Relaxed structures from a DFT study of H2O2 adsorbed on Ir(111), with a quarter layer of O in fcc hollows (2×2)

They can include metastable forms and reference structures, such as a clean host or a free molecule. Learned potentials proposed many of the starting structures, and made any amorphous part.

A slab (H2Ir64O6), relaxed in r2SCAN+rVV10 with the first 32 atoms held:
72
Lattice="10.8437 0 0 -5.4218 9.3909 0 0 0 25" pbc="T T F"
Ir 0 1.565 5
Ir 2.711 1.565 5
Ir 5.422 1.565 5
Ir 8.133 1.565 5
Ir -1.355 3.913 5
Ir 1.355 3.913 5
Ir 4.066 3.913 5
Ir 6.777 3.913 5
Ir -2.711 6.261 5
Ir 0 6.261 5
Ir 2.711 6.261 5
Ir 5.422 6.261 5
Ir -4.066 8.608 5
Ir -1.355 8.608 5
Ir 1.355 8.608 5
Ir 4.066 8.608 5
Ir 1.355 0.783 7.213
Ir 4.066 0.783 7.213
Ir 6.777 0.783 7.213
Ir 9.488 0.783 7.213
Ir 0 3.13 7.213
Ir 2.711 3.13 7.213
Ir 5.422 3.13 7.213
Ir 8.133 3.13 7.213
Ir -1.355 5.478 7.213
Ir 1.355 5.478 7.213
Ir 4.066 5.478 7.213
Ir 6.777 5.478 7.213
Ir -2.711 7.826 7.213
Ir 0 7.826 7.213
Ir 2.711 7.826 7.213
Ir 5.422 7.826 7.213
Ir -1.35 2.348 9.383
Ir 1.36 2.343 9.397
Ir 6.779 2.346 9.408
Ir 4.07 2.351 9.38
Ir -2.702 4.69 9.375
Ir 0.001 4.691 9.382
Ir 2.718 4.691 9.38
Ir 5.421 4.69 9.379
Ir -4.063 7.046 9.395
Ir -1.354 7.043 9.399
Ir 1.359 7.045 9.383
Ir 4.072 7.041 9.397
Ir -5.409 9.383 9.398
Ir -2.714 9.385 9.399
Ir 0.008 9.387 9.375
Ir 2.713 9.386 9.382
Ir 0.056 1.612 11.632
Ir 2.656 1.61 11.618
Ir 5.475 1.596 11.63
Ir 8.071 1.602 11.639
Ir -1.355 3.911 11.559
Ir 1.357 3.85 11.632
Ir 4.07 3.911 11.561
Ir 6.778 3.86 11.634
Ir -2.644 6.275 11.616
Ir -0.053 6.29 11.634
Ir 2.764 6.291 11.631
Ir 5.355 6.285 11.62
Ir -1.338 8.54 11.616
Ir 4.05 8.538 11.627
Ir -4.063 8.606 11.614
Ir 1.354 8.61 11.559
O 9.493 0.781 12.825
O 1.357 5.477 12.838
O 4.053 0.773 12.859
O 6.777 5.505 12.858
O -4.19 8.43 13.795
H -3.97 7.501 13.996
H 2.849 0.051 14.076
O -3.286 9.155 14.685

A slab (H2Ir64O6), relaxed in r2SCAN+rVV10 with the first 32 atoms held:
72
Lattice="10.8437 0 0 -5.4218 9.3909 0 0 0 25" pbc="T T F"
Ir 0 1.565 5
Ir 2.711 1.565 5
Ir 5.422 1.565 5
Ir 8.133 1.565 5
Ir -1.355 3.913 5
Ir 1.355 3.913 5
Ir 4.066 3.913 5
Ir 6.777 3.913 5
Ir -2.711 6.261 5
Ir 0 6.261 5
Ir 2.711 6.261 5
Ir 5.422 6.261 5
Ir -4.066 8.608 5
Ir -1.355 8.608 5
Ir 1.355 8.608 5
Ir 4.066 8.608 5
Ir 1.355 0.783 7.213
Ir 4.066 0.783 7.213
Ir 6.777 0.783 7.213
Ir 9.488 0.783 7.213
Ir 0 3.13 7.213
Ir 2.711 3.13 7.213
Ir 5.422 3.13 7.213
Ir 8.133 3.13 7.213
Ir -1.355 5.478 7.213
Ir 1.355 5.478 7.213
Ir 4.066 5.478 7.213
Ir 6.777 5.478 7.213
Ir -2.711 7.826 7.213
Ir 0 7.826 7.213
Ir 2.711 7.826 7.213
Ir 5.422 7.826 7.213
Ir 1.357 2.348 9.399
Ir 4.07 2.348 9.383
Ir 6.782 2.347 9.397
Ir -1.352 2.356 9.405
Ir -2.703 4.691 9.388
Ir -0.004 4.691 9.399
Ir 2.718 4.69 9.377
Ir 5.422 4.69 9.38
Ir -4.063 7.046 9.379
Ir -1.351 7.039 9.397
Ir 1.361 7.046 9.378
Ir 4.071 7.038 9.407
Ir -5.414 9.388 9.379
Ir -2.71 9.388 9.383
Ir 0.008 9.386 9.38
Ir 2.711 9.386 9.381
Ir 0.065 1.586 11.63
Ir 2.655 1.597 11.635
Ir 5.476 1.593 11.631
Ir 8.065 1.587 11.626
Ir 1.369 3.845 11.618
Ir 6.762 3.842 11.622
Ir -1.353 3.912 11.615
Ir 4.068 3.913 11.559
Ir -2.661 6.313 11.618
Ir -0.053 6.308 11.616
Ir 2.767 6.288 11.63
Ir 5.374 6.287 11.634
Ir -1.354 8.549 11.631
Ir 4.069 8.539 11.637
Ir -4.066 8.606 11.559
Ir 1.359 8.603 11.561
O 4.067 0.782 12.839
O 9.487 0.786 12.829
O 1.341 5.472 12.858
O 6.802 5.465 12.856
O -1.576 3.901 13.793
H -2.271 4.557 13.994
H 0.102 4.805 14.079
O -0.497 4.319 14.685

A slab (H2Ir64O6), relaxed in r2SCAN+rVV10 with the first 32 atoms held:
72
Lattice="10.8437 0 0 -5.4218 9.3909 0 0 0 25" pbc="T T F"
Ir 0 1.565 5
Ir 2.711 1.565 5
Ir 5.422 1.565 5
Ir 8.133 1.565 5
Ir -1.355 3.913 5
Ir 1.355 3.913 5
Ir 4.066 3.913 5
Ir 6.777 3.913 5
Ir -2.711 6.261 5
Ir 0 6.261 5
Ir 2.711 6.261 5
Ir 5.422 6.261 5
Ir -4.066 8.608 5
Ir -1.355 8.608 5
Ir 1.355 8.608 5
Ir 4.066 8.608 5
Ir 1.355 0.783 7.213
Ir 4.066 0.783 7.213
Ir 6.777 0.783 7.213
Ir 9.488 0.783 7.213
Ir 0 3.13 7.213
Ir 2.711 3.13 7.213
Ir 5.422 3.13 7.213
Ir 8.133 3.13 7.213
Ir -1.355 5.478 7.213
Ir 1.355 5.478 7.213
Ir 4.066 5.478 7.213
Ir 6.777 5.478 7.213
Ir -2.711 7.826 7.213
Ir 0 7.826 7.213
Ir 2.711 7.826 7.213
Ir 5.422 7.826 7.213
Ir 2.708 0 9.373
Ir -1.353 2.349 9.382
Ir 1.36 2.347 9.396
Ir 6.779 2.346 9.4
Ir 4.072 2.35 9.382
Ir -2.701 4.691 9.379
Ir 0.001 4.698 9.402
Ir 2.717 4.692 9.38
Ir 5.423 4.69 9.381
Ir -4.066 7.045 9.376
Ir -1.354 7.044 9.402
Ir 1.354 7.041 9.401
Ir 4.069 7.04 9.394
Ir -5.416 9.387 9.376
Ir 0.009 9.385 9.377
Ir 2.711 9.388 9.381
Ir 0.058 1.594 11.632
Ir 2.659 1.587 11.63
Ir 5.476 1.595 11.634
Ir 8.068 1.601 11.636
Ir 1.365 3.805 11.628
Ir 6.778 3.846 11.635
Ir -1.355 3.909 11.559
Ir 4.068 3.912 11.56
Ir -2.675 6.294 11.62
Ir 2.808 6.307 11.626
Ir 5.373 6.296 11.631
Ir 4.069 8.544 11.632
Ir -4.067 8.609 11.556
Ir -1.367 8.563 11.615
Ir 1.357 8.608 11.56
Ir -0.092 6.309 11.683
O 9.49 0.782 12.829
O 1.396 5.455 12.787
O 6.772 5.476 12.839
O 4.065 0.785 12.851
O -0.727 6.566 14.157
H -0.712 7.537 14.228
H 0.949 5.8 14.499
O 0.297 6.192 15.116

A slab (H2Ir64O6), relaxed in r2SCAN+rVV10 with the first 32 atoms held:
72
Lattice="10.8437 0 0 -5.4218 9.3909 0 0 0 25" pbc="T T F"
Ir 0 1.565 5
Ir 2.711 1.565 5
Ir 5.422 1.565 5
Ir 8.133 1.565 5
Ir -1.355 3.913 5
Ir 1.355 3.913 5
Ir 4.066 3.913 5
Ir 6.777 3.913 5
Ir -2.711 6.261 5
Ir 0 6.261 5
Ir 2.711 6.261 5
Ir 5.422 6.261 5
Ir -4.066 8.608 5
Ir -1.355 8.608 5
Ir 1.355 8.608 5
Ir 4.066 8.608 5
Ir 1.355 0.783 7.213
Ir 4.066 0.783 7.213
Ir 6.777 0.783 7.213
Ir 9.488 0.783 7.213
Ir 0 3.13 7.213
Ir 2.711 3.13 7.213
Ir 5.422 3.13 7.213
Ir 8.133 3.13 7.213
Ir -1.355 5.478 7.213
Ir 1.355 5.478 7.213
Ir 4.066 5.478 7.213
Ir 6.777 5.478 7.213
Ir -2.711 7.826 7.213
Ir 0 7.826 7.213
Ir 2.711 7.826 7.213
Ir 5.422 7.826 7.213
Ir 8.129 0 9.364
Ir 1.36 2.345 9.387
Ir 6.779 2.346 9.393
Ir -1.353 2.356 9.377
Ir 4.069 2.35 9.389
Ir -2.708 4.689 9.37
Ir 0.004 4.69 9.374
Ir 2.73 4.682 9.423
Ir 5.409 4.685 9.428
Ir -1.351 7.037 9.398
Ir 1.384 7.021 9.43
Ir 4.068 7.046 9.409
Ir 6.758 7.023 9.427
Ir -5.409 9.387 9.364
Ir -2.71 9.38 9.368
Ir 0.007 9.38 9.365
Ir 0.045 1.595 11.63
Ir 2.623 1.585 11.611
Ir 5.501 1.577 11.608
Ir 8.087 1.599 11.633
Ir 1.326 3.823 11.623
Ir 6.804 3.825 11.625
Ir -1.356 3.917 11.56
Ir 4.07 3.868 11.612
Ir -2.633 6.304 11.635
Ir -0.079 6.304 11.635
Ir -1.351 8.548 11.627
Ir -4.051 8.623 11.556
Ir 1.347 8.627 11.556
Ir 4.065 8.66 11.559
Ir 2.78 6.358 11.704
Ir 5.347 6.354 11.702
O 4.061 0.802 12.825
O 1.314 5.453 12.798
O 6.818 5.46 12.798
O 9.491 0.817 12.878
O 4.071 6.352 13.393
O 4.044 3.771 13.555
H 4.074 7.237 13.79
H 4.098 2.85 13.85

A slab (H2Ir64O6), relaxed in rev-vdW-DF2 with the first 32 atoms held:
72
Lattice="10.9141 0 0 -5.4571 9.4519 0 0 0 25.1625" pbc="T T F"
Ir 0 1.575 5.032
Ir 2.729 1.575 5.032
Ir 5.457 1.575 5.032
Ir 8.186 1.575 5.032
Ir -1.364 3.938 5.032
Ir 1.364 3.938 5.032
Ir 4.092 3.938 5.032
Ir 6.821 3.938 5.032
Ir -2.729 6.302 5.032
Ir 0 6.302 5.032
Ir 2.729 6.302 5.032
Ir 5.457 6.302 5.032
Ir -4.092 8.664 5.032
Ir -1.364 8.664 5.032
Ir 1.364 8.664 5.032
Ir 4.092 8.664 5.032
Ir 1.364 0.788 7.26
Ir 4.092 0.788 7.26
Ir 6.821 0.788 7.26
Ir 9.55 0.788 7.26
Ir 0 3.15 7.26
Ir 2.729 3.15 7.26
Ir 5.457 3.15 7.26
Ir 8.186 3.15 7.26
Ir -1.364 5.514 7.26
Ir 1.364 5.514 7.26
Ir 4.092 5.514 7.26
Ir 6.821 5.514 7.26
Ir -2.729 7.877 7.26
Ir 0 7.877 7.26
Ir 2.729 7.877 7.26
Ir 5.457 7.877 7.26
Ir 4.096 2.363 9.444
Ir -2.72 4.722 9.45
Ir 2.734 4.721 9.439
Ir 5.457 4.722 9.442
Ir -4.09 7.091 9.441
Ir 1.369 7.091 9.44
Ir -5.452 9.45 9.44
Ir -2.728 9.45 9.444
Ir 0.006 9.449 9.442
Ir 2.729 9.448 9.442
Ir -1.361 2.373 9.467
Ir 1.366 2.363 9.465
Ir 6.826 2.363 9.464
Ir -0.004 4.722 9.457
Ir -1.361 7.085 9.464
Ir 4.096 7.084 9.475
Ir 4.094 3.938 11.633
Ir -4.093 8.662 11.634
Ir 1.368 8.659 11.635
Ir 0.06 1.592 11.703
Ir 2.677 1.605 11.708
Ir 5.507 1.602 11.704
Ir 8.124 1.593 11.699
Ir -1.361 3.938 11.689
Ir 1.377 3.876 11.689
Ir 6.806 3.874 11.694
Ir -0.047 6.346 11.686
Ir 2.777 6.326 11.702
Ir 5.415 6.325 11.707
Ir -2.685 6.352 11.689
Ir -1.363 8.61 11.703
Ir 4.095 8.602 11.709
O 4.094 0.787 12.931
O 9.549 0.791 12.925
O 1.345 5.504 12.954
O 6.849 5.5 12.951
O -1.585 3.934 13.89
H -2.286 4.602 14.081
H 0.115 4.844 14.199
O -0.505 4.366 14.809

A slab (H2Ir64O6), relaxed in vdW-DF2 with the first 32 atoms held:
72
Lattice="11.2731 0 0 -5.6365 9.7628 0 0 0 25.99" pbc="T T F"
Ir 0 1.627 5.198
Ir 2.818 1.627 5.198
Ir 5.637 1.627 5.198
Ir 8.455 1.627 5.198
Ir -1.409 4.068 5.198
Ir 1.409 4.068 5.198
Ir 4.227 4.068 5.198
Ir 7.045 4.068 5.198
Ir -2.818 6.509 5.198
Ir 0 6.509 5.198
Ir 2.818 6.509 5.198
Ir 5.637 6.509 5.198
Ir -4.227 8.949 5.198
Ir -1.409 8.949 5.198
Ir 1.409 8.949 5.198
Ir 4.227 8.949 5.198
Ir 1.409 0.814 7.499
Ir 4.227 0.814 7.499
Ir 7.045 0.814 7.499
Ir 9.864 0.814 7.499
Ir 0 3.254 7.499
Ir 2.818 3.254 7.499
Ir 5.637 3.254 7.499
Ir 8.455 3.254 7.499
Ir -1.409 5.695 7.499
Ir 1.409 5.695 7.499
Ir 4.227 5.695 7.499
Ir 7.045 5.695 7.499
Ir -2.818 8.136 7.499
Ir 0 8.136 7.499
Ir 2.818 8.136 7.499
Ir 5.637 8.136 7.499
Ir 4.23 2.44 9.743
Ir 2.826 4.876 9.738
Ir 5.637 4.878 9.743
Ir -4.226 7.323 9.742
Ir 1.412 7.324 9.741
Ir -5.63 9.759 9.74
Ir -2.819 9.761 9.744
Ir 0.008 9.759 9.74
Ir 2.819 9.761 9.744
Ir 1.408 2.442 9.766
Ir 7.047 2.442 9.768
Ir -1.407 2.451 9.771
Ir -2.806 4.876 9.754
Ir -0.001 4.88 9.755
Ir -1.409 7.321 9.763
Ir 4.228 7.32 9.775
Ir 4.229 4.066 12.004
Ir -4.229 8.945 12.004
Ir 1.414 8.943 12.005
Ir 0.108 1.671 12.105
Ir 2.729 1.679 12.112
Ir 5.719 1.673 12.11
Ir 8.341 1.675 12.105
Ir 1.427 3.956 12.092
Ir 7.028 3.956 12.102
Ir -1.403 4.07 12.057
Ir -2.732 6.584 12.096
Ir -0.096 6.584 12.088
Ir 2.905 6.551 12.117
Ir 5.539 6.556 12.118
Ir 4.226 8.827 12.117
Ir -1.409 8.856 12.108
O 9.864 0.814 13.22
O 4.225 0.813 13.264
O 1.379 5.683 13.269
O 7.065 5.688 13.259
O -1.555 4.037 14.396
H -2.316 4.61 14.631
H 0.148 5.012 14.71
O -0.498 4.642 15.355

A slab (H2Ir64O6), relaxed in RPBE with the first 32 atoms held:
72
Lattice="10.9911 0 0 -5.4956 9.5186 0 0 0 25.34" pbc="T T F"
Ir 0 1.586 5.068
Ir 2.748 1.586 5.068
Ir 5.496 1.586 5.068
Ir 8.244 1.586 5.068
Ir -1.373 3.966 5.068
Ir 1.373 3.966 5.068
Ir 4.121 3.966 5.068
Ir 6.869 3.966 5.068
Ir -2.748 6.346 5.068
Ir 0 6.346 5.068
Ir 2.748 6.346 5.068
Ir 5.496 6.346 5.068
Ir -4.121 8.725 5.068
Ir -1.373 8.725 5.068
Ir 1.373 8.725 5.068
Ir 4.121 8.725 5.068
Ir 1.373 0.794 7.311
Ir 4.121 0.794 7.311
Ir 6.869 0.794 7.311
Ir 9.617 0.794 7.311
Ir 0 3.173 7.311
Ir 2.748 3.173 7.311
Ir 5.496 3.173 7.311
Ir 8.244 3.173 7.311
Ir -1.373 5.553 7.311
Ir 1.373 5.553 7.311
Ir 4.121 5.553 7.311
Ir 6.869 5.553 7.311
Ir -2.748 7.932 7.311
Ir 0 7.932 7.311
Ir 2.748 7.932 7.311
Ir 5.496 7.932 7.311
Ir -1.371 2.389 9.528
Ir 1.376 2.379 9.53
Ir 4.125 2.38 9.507
Ir 6.874 2.379 9.53
Ir -2.738 4.754 9.515
Ir -0.004 4.754 9.521
Ir 2.754 4.754 9.501
Ir 5.496 4.755 9.505
Ir -4.119 7.141 9.504
Ir -1.37 7.135 9.53
Ir 1.378 7.142 9.503
Ir 4.125 7.134 9.537
Ir -5.489 9.516 9.502
Ir -2.747 9.516 9.507
Ir 0.007 9.515 9.504
Ir 2.748 9.515 9.505
Ir 4.123 3.966 11.708
Ir -4.121 8.723 11.709
Ir 1.376 8.722 11.71
Ir 0.061 1.605 11.783
Ir 2.695 1.616 11.79
Ir 5.547 1.614 11.786
Ir 8.18 1.607 11.782
Ir 1.386 3.903 11.772
Ir 6.856 3.901 11.777
Ir -1.37 3.967 11.77
Ir -2.702 6.394 11.773
Ir -0.049 6.39 11.771
Ir 2.798 6.373 11.783
Ir 5.446 6.373 11.788
Ir -1.373 8.669 11.786
Ir 4.123 8.66 11.79
O 4.122 0.793 13.024
O 9.617 0.792 13.013
O 1.36 5.546 13.041
O 6.884 5.545 13.036
O -1.583 3.937 14.112
H -2.283 4.602 14.283
H 0.096 4.849 14.445
O -0.53 4.396 15.055

A slab (H2Ir64O6), relaxed in rev-vdW-DF2 with the first 32 atoms held:
72
Lattice="10.9141 0 0 -5.4571 9.4519 0 0 0 25.1625" pbc="T T F"
Ir 0 1.575 5.032
Ir 2.729 1.575 5.032
Ir 5.457 1.575 5.032
Ir 8.186 1.575 5.032
Ir -1.364 3.938 5.032
Ir 1.364 3.938 5.032
Ir 4.092 3.938 5.032
Ir 6.821 3.938 5.032
Ir -2.729 6.302 5.032
Ir 0 6.302 5.032
Ir 2.729 6.302 5.032
Ir 5.457 6.302 5.032
Ir -4.092 8.664 5.032
Ir -1.364 8.664 5.032
Ir 1.364 8.664 5.032
Ir 4.092 8.664 5.032
Ir 1.364 0.788 7.26
Ir 4.092 0.788 7.26
Ir 6.821 0.788 7.26
Ir 9.55 0.788 7.26
Ir 0 3.15 7.26
Ir 2.729 3.15 7.26
Ir 5.457 3.15 7.26
Ir 8.186 3.15 7.26
Ir -1.364 5.514 7.26
Ir 1.364 5.514 7.26
Ir 4.092 5.514 7.26
Ir 6.821 5.514 7.26
Ir -2.729 7.877 7.26
Ir 0 7.877 7.26
Ir 2.729 7.877 7.26
Ir 5.457 7.877 7.26
Ir -1.363 2.365 9.438
Ir 4.093 2.365 9.432
Ir -2.717 4.72 9.437
Ir 0 4.726 9.437
Ir 5.455 4.721 9.432
Ir -4.088 7.093 9.432
Ir -2.73 9.451 9.432
Ir 1.366 2.363 9.456
Ir 6.823 2.363 9.456
Ir 2.728 4.748 9.48
Ir -1.363 7.089 9.457
Ir 1.369 7.1 9.487
Ir 4.097 7.087 9.471
Ir 0.016 9.444 9.453
Ir 2.726 9.448 9.476
Ir 5.438 9.442 9.481
Ir -1.359 3.934 11.63
Ir 4.102 3.919 11.633
Ir 5.502 6.275 11.642
Ir -4.073 8.664 11.633
Ir 0.071 1.615 11.703
Ir 2.677 1.605 11.695
Ir 5.51 1.631 11.691
Ir 8.123 1.636 11.701
Ir 1.364 3.857 11.702
Ir 6.825 3.879 11.705
Ir -2.678 6.325 11.704
Ir -0.086 6.32 11.702
Ir -1.391 8.59 11.694
Ir 1.316 8.682 11.669
Ir 2.841 6.306 11.77
Ir 4.142 8.563 11.77
O 4.1 0.784 12.912
O 9.554 0.837 12.894
O 1.325 5.481 12.901
O 6.857 5.491 12.959
O 3.526 7.415 13.417
O 1.4 8.722 13.69
H 2.688 7.899 13.781
H 0.6 8.311 14.07

A slab (H2Ir64O6), relaxed in vdW-DF2 with the first 32 atoms held:
72
Lattice="11.2731 0 0 -5.6365 9.7628 0 0 0 25.99" pbc="T T F"
Ir 0 1.627 5.198
Ir 2.818 1.627 5.198
Ir 5.637 1.627 5.198
Ir 8.455 1.627 5.198
Ir -1.409 4.068 5.198
Ir 1.409 4.068 5.198
Ir 4.227 4.068 5.198
Ir 7.045 4.068 5.198
Ir -2.818 6.509 5.198
Ir 0 6.509 5.198
Ir 2.818 6.509 5.198
Ir 5.637 6.509 5.198
Ir -4.227 8.949 5.198
Ir -1.409 8.949 5.198
Ir 1.409 8.949 5.198
Ir 4.227 8.949 5.198
Ir 1.409 0.814 7.499
Ir 4.227 0.814 7.499
Ir 7.045 0.814 7.499
Ir 9.864 0.814 7.499
Ir 0 3.254 7.499
Ir 2.818 3.254 7.499
Ir 5.637 3.254 7.499
Ir 8.455 3.254 7.499
Ir -1.409 5.695 7.499
Ir 1.409 5.695 7.499
Ir 4.227 5.695 7.499
Ir 7.045 5.695 7.499
Ir -2.818 8.136 7.499
Ir 0 8.136 7.499
Ir 2.818 8.136 7.499
Ir 5.637 8.136 7.499
Ir 2.817 0.001 9.732
Ir -1.409 2.441 9.738
Ir 4.226 2.442 9.732
Ir -2.801 4.872 9.734
Ir 0.001 4.884 9.737
Ir 5.633 4.877 9.728
Ir -4.225 7.327 9.727
Ir 1.409 2.442 9.759
Ir 7.043 2.444 9.76
Ir 2.817 4.919 9.798
Ir -1.413 7.324 9.761
Ir 1.411 7.341 9.8
Ir 4.232 7.321 9.773
Ir 5.605 9.746 9.8
Ir 0.02 9.753 9.76
Ir 2.811 9.759 9.783
Ir 4.242 4.036 12.006
Ir -1.397 4.059 12.001
Ir 5.678 6.483 12.028
Ir -4.195 8.952 12.005
Ir 1.357 8.963 12.047
Ir 0.115 1.688 12.106
Ir 2.726 1.68 12.093
Ir 5.739 1.716 12.095
Ir 8.357 1.714 12.094
Ir 1.414 3.939 12.105
Ir 7.056 3.984 12.114
Ir -2.745 6.536 12.112
Ir -0.129 6.544 12.097
Ir -1.443 8.814 12.098
Ir 2.992 6.511 12.161
Ir 4.311 8.794 12.162
O 4.242 0.804 13.213
O 9.868 0.853 13.199
O 1.376 5.667 13.209
O 7.084 5.669 13.328
O 3.665 7.647 13.891
O 1.437 9.039 14.102
H 2.863 8.114 14.267
H 0.603 8.745 14.507

A slab (H2Ir64O6), relaxed in RPBE with the first 32 atoms held:
72
Lattice="10.9911 0 0 -5.4956 9.5186 0 0 0 25.34" pbc="T T F"
Ir 0 1.586 5.068
Ir 2.748 1.586 5.068
Ir 5.496 1.586 5.068
Ir 8.244 1.586 5.068
Ir -1.373 3.966 5.068
Ir 1.373 3.966 5.068
Ir 4.121 3.966 5.068
Ir 6.869 3.966 5.068
Ir -2.748 6.346 5.068
Ir 0 6.346 5.068
Ir 2.748 6.346 5.068
Ir 5.496 6.346 5.068
Ir -4.121 8.725 5.068
Ir -1.373 8.725 5.068
Ir 1.373 8.725 5.068
Ir 4.121 8.725 5.068
Ir 1.373 0.794 7.311
Ir 4.121 0.794 7.311
Ir 6.869 0.794 7.311
Ir 9.617 0.794 7.311
Ir 0 3.173 7.311
Ir 2.748 3.173 7.311
Ir 5.496 3.173 7.311
Ir 8.244 3.173 7.311
Ir -1.373 5.553 7.311
Ir 1.373 5.553 7.311
Ir 4.121 5.553 7.311
Ir 6.869 5.553 7.311
Ir -2.748 7.932 7.311
Ir 0 7.932 7.311
Ir 2.748 7.932 7.311
Ir 5.496 7.932 7.311
Ir -1.373 2.381 9.5
Ir 1.376 2.379 9.519
Ir 4.123 2.382 9.495
Ir 6.871 2.378 9.52
Ir -2.735 4.752 9.499
Ir 0 4.759 9.499
Ir 2.748 4.783 9.544
Ir 5.494 4.754 9.494
Ir -4.117 7.143 9.494
Ir -1.372 7.139 9.522
Ir 4.126 7.137 9.539
Ir -2.749 9.517 9.494
Ir 0.019 9.509 9.519
Ir 2.744 9.513 9.542
Ir 5.476 9.507 9.546
Ir 1.379 7.152 9.553
Ir 4.132 3.946 11.708
Ir -1.369 3.962 11.704
Ir 5.545 6.316 11.72
Ir -4.101 8.725 11.708
Ir 0.075 1.628 11.783
Ir 2.693 1.617 11.775
Ir 5.55 1.645 11.772
Ir 8.181 1.65 11.781
Ir 1.374 3.881 11.782
Ir 6.874 3.906 11.786
Ir -2.696 6.369 11.785
Ir -0.089 6.363 11.782
Ir -1.402 8.649 11.775
Ir 1.323 8.743 11.76
Ir 2.865 6.35 11.858
Ir 4.174 8.62 11.858
O 4.124 0.793 13.001
O 9.628 0.849 12.982
O 1.332 5.512 12.99
O 6.908 5.527 13.053
O 3.558 7.464 13.528
O 1.405 8.785 13.802
H 2.722 7.947 13.875
H 0.617 8.345 14.165
